Relaxed structures: P63/mmc RhTe(10-11) on Fm-3m CaF2(111)

2 cells of RhTe(10-11) on 4 of CaF2(111), with [1-210] along [10-1]; the film is strained by −0.3% and −4.2% in the plane and +3.3% along its normal. The learned potential PET-MAD placed the film on the substrate, for up to three pairs of terminations. DFT then relaxed up to 6 Å on each side of the interface, with the rest of the substrate held and the rest of the film rigid, and the same atoms of each slab alone.

The interface (24 Ca, 48 F, 16 Rh and 16 Te atoms), relaxed in r2SCAN+rVV10:
104
Lattice="3.8374 0 0 0 13.293 0 0 0 43.2" pbc="T T F"
F 0.004 0.002 6.572
F 1.923 3.325 6.572
F 0.004 6.649 6.572
F 1.923 9.972 6.572
Ca 1.921 1.106 7.381
Ca 0.002 4.429 7.381
Ca 1.921 7.753 7.381
Ca 0.002 11.076 7.381
F 0.004 2.216 8.171
F 1.923 5.539 8.171
F 0.004 8.862 8.171
F 1.923 12.185 8.171
F 1.919 1.107 9.713
F 0 4.431 9.713
F 1.919 7.754 9.713
F 0 11.077 9.713
Ca 3.834 2.215 10.497
Ca 1.915 5.538 10.497
Ca 3.834 8.861 10.497
Ca 1.915 12.185 10.497
F 1.919 3.322 11.286
F 0 6.645 11.286
F 1.919 9.968 11.286
F 0 13.291 11.286
F 0 2.216 12.857
F 1.919 5.539 12.857
F 0 8.862 12.857
F 1.919 12.185 12.857
Ca 0 0 13.64
Ca 1.919 3.323 13.64
Ca 0 6.647 13.64
Ca 1.919 9.97 13.64
F 1.919 1.108 14.424
F 0 4.431 14.424
F 1.919 7.754 14.424
F 0 11.077 14.424
F 0 0 15.99
F 1.919 3.323 15.99
F 0 6.647 15.99
F 1.919 9.97 15.99
Ca 1.919 1.108 16.773
Ca 0 4.431 16.773
Ca 1.919 7.754 16.773
Ca 0 11.077 16.773
F 0 2.216 17.557
F 1.919 5.539 17.557
F 0 8.862 17.557
F 1.919 12.185 17.557
F 1.921 1.098 19.119
F 3.835 4.437 19.124
F 1.917 7.744 19.119
F 0.003 11.083 19.124
Ca 0 2.213 19.894
Ca 1.914 5.536 19.912
Ca 0 8.859 19.894
Ca 1.923 12.183 19.912
F 0.007 0.006 20.708
F 1.917 3.312 20.669
F 3.83 6.652 20.708
F 1.921 9.958 20.669
F 3.833 2.249 22.226
F 1.902 5.497 22.246
F 0.004 8.895 22.226
F 1.935 12.143 22.245
Ca 0.01 0.019 23.041
Ca 1.909 3.291 23.003
Ca 3.828 6.666 23.041
Ca 1.928 9.937 23.003
F 1.924 1.101 23.708
F 1.913 7.747 23.709
F 3.801 4.434 23.835
F 0.037 11.08 23.834
Rh 0.972 4.844 25.877
Rh 2.876 11.49 25.88
Te 1.022 2.381 26.677
Te 2.828 9.027 26.678
Rh 2.94 0.638 27.31
Rh 0.91 7.283 27.311
Te 2.845 5.483 27.407
Te 1.003 12.131 27.41
Rh 2.935 3.123 28.554
Rh 0.913 9.769 28.553
Te 2.88 0.648 29.905
Te 0.969 7.294 29.905
Rh 2.889 5.44 30.338
Rh 0.96 12.087 30.335
Te 0.985 3.63 30.356
Te 2.864 10.276 30.356
Rh 0.966 1.327 31.656
Rh 2.884 7.973 31.656
Te 2.882 5.439 33.088
Te 0.963 12.085 33.088
Te 2.885 1.748 33.36
Te 0.966 8.395 33.36
Rh 0.967 3.513 33.76
Rh 2.885 10.159 33.76
Rh 0.963 6.244 34.843
Rh 2.881 12.89 34.843
Rh 2.89 2.284 35.842
Rh 0.971 8.931 35.842
Te 0.967 4 36.349
Te 2.885 10.646 36.349
Te 0.968 0.543 36.572
Te 2.886 7.189 36.572

The strained slab of P63/mmc RhTe(10-11) alone (16 Rh and 16 Te atoms), relaxed in r2SCAN+rVV10:
32
Lattice="3.8374 0 0 0 13.293 0 0 0 24" pbc="T T F"
Te 0.963 1.884 6.682
Te 2.887 8.531 6.684
Rh 0.968 4.241 7.483
Rh 2.882 10.888 7.484
Rh 2.882 0.633 8
Rh 0.968 7.278 8
Te 2.887 5.552 8.377
Te 0.963 12.2 8.377
Rh 2.887 3.119 9.361
Rh 0.964 9.766 9.361
Te 2.884 0.714 10.627
Te 0.966 7.36 10.627
Te 0.967 3.597 11.066
Rh 2.886 5.45 11.13
Te 2.882 10.244 11.066
Rh 0.964 12.096 11.13
Rh 0.966 1.32 12.423
Rh 2.884 7.967 12.423
Te 2.882 5.432 13.854
Te 0.963 12.079 13.854
Te 2.885 1.742 14.127
Te 0.966 8.388 14.127
Rh 0.967 3.506 14.527
Rh 2.885 10.153 14.527
Rh 0.963 6.237 15.609
Rh 2.881 12.884 15.609
Rh 2.89 2.278 16.608
Rh 0.971 8.924 16.608
Te 0.967 3.993 17.115
Te 2.885 10.64 17.115
Te 0.968 0.536 17.339
Te 2.886 7.183 17.339

The interface (24 Ca, 48 F, 16 Rh and 16 Te atoms), relaxed in r2SCAN+rVV10:
104
Lattice="3.8374 0 0 0 13.293 0 0 0 44.8" pbc="T T F"
F 0.004 0.002 7.076
F 1.923 3.325 7.076
F 0.004 6.649 7.076
F 1.923 9.972 7.076
Ca 1.921 1.106 7.885
Ca 0.002 4.429 7.885
Ca 1.921 7.753 7.885
Ca 0.002 11.076 7.885
F 0.004 2.216 8.676
F 1.923 5.539 8.676
F 0.004 8.862 8.676
F 1.923 12.185 8.676
F 1.919 1.107 10.218
F 0 4.431 10.218
F 1.919 7.754 10.218
F 0 11.077 10.218
Ca 3.834 2.215 11.002
Ca 1.915 5.538 11.002
Ca 3.834 8.861 11.002
Ca 1.915 12.185 11.002
F 1.919 3.322 11.79
F 0 6.645 11.79
F 1.919 9.968 11.79
F 0 13.291 11.79
F 0 2.216 13.362
F 1.919 5.539 13.362
F 0 8.862 13.362
F 1.919 12.185 13.362
Ca 0 0 14.145
Ca 1.919 3.323 14.145
Ca 0 6.647 14.145
Ca 1.919 9.97 14.145
F 1.919 1.108 14.928
F 0 4.431 14.928
F 1.919 7.754 14.928
F 0 11.077 14.928
F 0 0 16.495
F 1.919 3.323 16.495
F 0 6.647 16.495
F 1.919 9.97 16.495
Ca 1.919 1.108 17.278
Ca 0 4.431 17.278
Ca 1.919 7.754 17.278
Ca 0 11.077 17.278
F 0 2.216 18.061
F 1.919 5.539 18.061
F 0 8.862 18.061
F 1.919 12.185 18.061
F 1.919 1.105 19.627
F 0 4.433 19.625
F 1.919 7.758 19.627
F 0 11.075 19.627
Ca 0.001 2.215 20.4
Ca 1.919 5.541 20.403
Ca 0 8.863 20.407
Ca 1.919 12.183 20.404
F 1.919 3.325 21.185
F 0 6.65 21.191
F 1.919 9.972 21.201
F 0 13.285 21.192
F 0.001 2.204 22.721
F 1.919 5.544 22.734
F 3.837 8.864 22.745
F 1.919 12.19 22.746
Ca 0.001 0.004 23.515
Ca 1.919 3.323 23.506
Ca 3.837 6.645 23.521
Ca 1.919 9.971 23.527
F 1.921 1.135 24.305
F 0.001 4.408 24.275
F 1.917 7.747 24.316
F 3.837 11.08 24.324
Te 3.776 6.018 27.092
Te 1.854 12.633 27.101
Te 3.776 2.55 27.24
Te 1.853 9.182 27.317
Rh 1.858 4.282 27.791
Rh 3.772 10.915 27.837
Rh 3.773 0.306 28.791
Rh 1.857 6.948 28.822
Rh 3.775 2.954 29.873
Rh 1.855 9.595 29.956
Te 1.856 4.75 30.27
Te 3.774 11.413 30.291
Te 1.855 1.142 30.547
Te 3.775 7.758 30.587
Rh 3.774 5.13 31.99
Rh 1.855 11.779 32.02
Te 3.773 2.787 33.232
Te 1.855 9.434 33.232
Rh 1.858 0.959 33.511
Rh 3.776 7.605 33.511
Te 1.856 5.747 33.752
Te 3.775 12.394 33.752
Rh 1.852 3.382 35.058
Rh 3.771 10.028 35.058
Te 1.857 0.959 36.241
Te 3.775 7.606 36.241
Rh 1.86 5.79 36.401
Rh 3.779 12.437 36.401
Te 3.779 4.073 36.968
Te 1.86 10.72 36.968
Rh 3.774 1.655 37.691
Rh 1.856 8.302 37.691

The strained slab of P63/mmc RhTe(10-11) alone (16 Rh and 16 Te atoms), relaxed in r2SCAN+rVV10:
32
Lattice="3.8374 0 0 0 13.293 0 0 0 24" pbc="T T F"
Te 3.775 6.092 6.711
Te 1.856 12.737 6.711
Te 3.775 2.637 6.897
Te 1.856 9.283 6.896
Rh 1.856 4.372 7.442
Rh 3.775 11.018 7.443
Rh 3.775 0.399 8.445
Rh 1.856 7.047 8.446
Rh 3.775 3.054 9.519
Rh 1.856 9.701 9.518
Te 1.856 4.862 9.916
Te 3.775 11.508 9.916
Te 1.856 1.241 10.176
Te 3.775 7.888 10.177
Rh 3.774 5.139 11.662
Rh 1.856 11.785 11.662
Te 3.773 2.812 12.865
Te 1.855 9.458 12.865
Rh 1.858 0.983 13.145
Rh 3.776 7.63 13.145
Te 1.856 5.772 13.386
Te 3.775 12.418 13.386
Rh 1.853 3.406 14.692
Rh 3.771 10.053 14.692
Te 1.857 0.984 15.875
Te 3.775 7.63 15.875
Rh 1.861 5.815 16.035
Rh 3.779 12.461 16.035
Te 3.779 4.098 16.602
Te 1.861 10.745 16.602
Rh 3.775 1.68 17.325
Rh 1.856 8.326 17.325
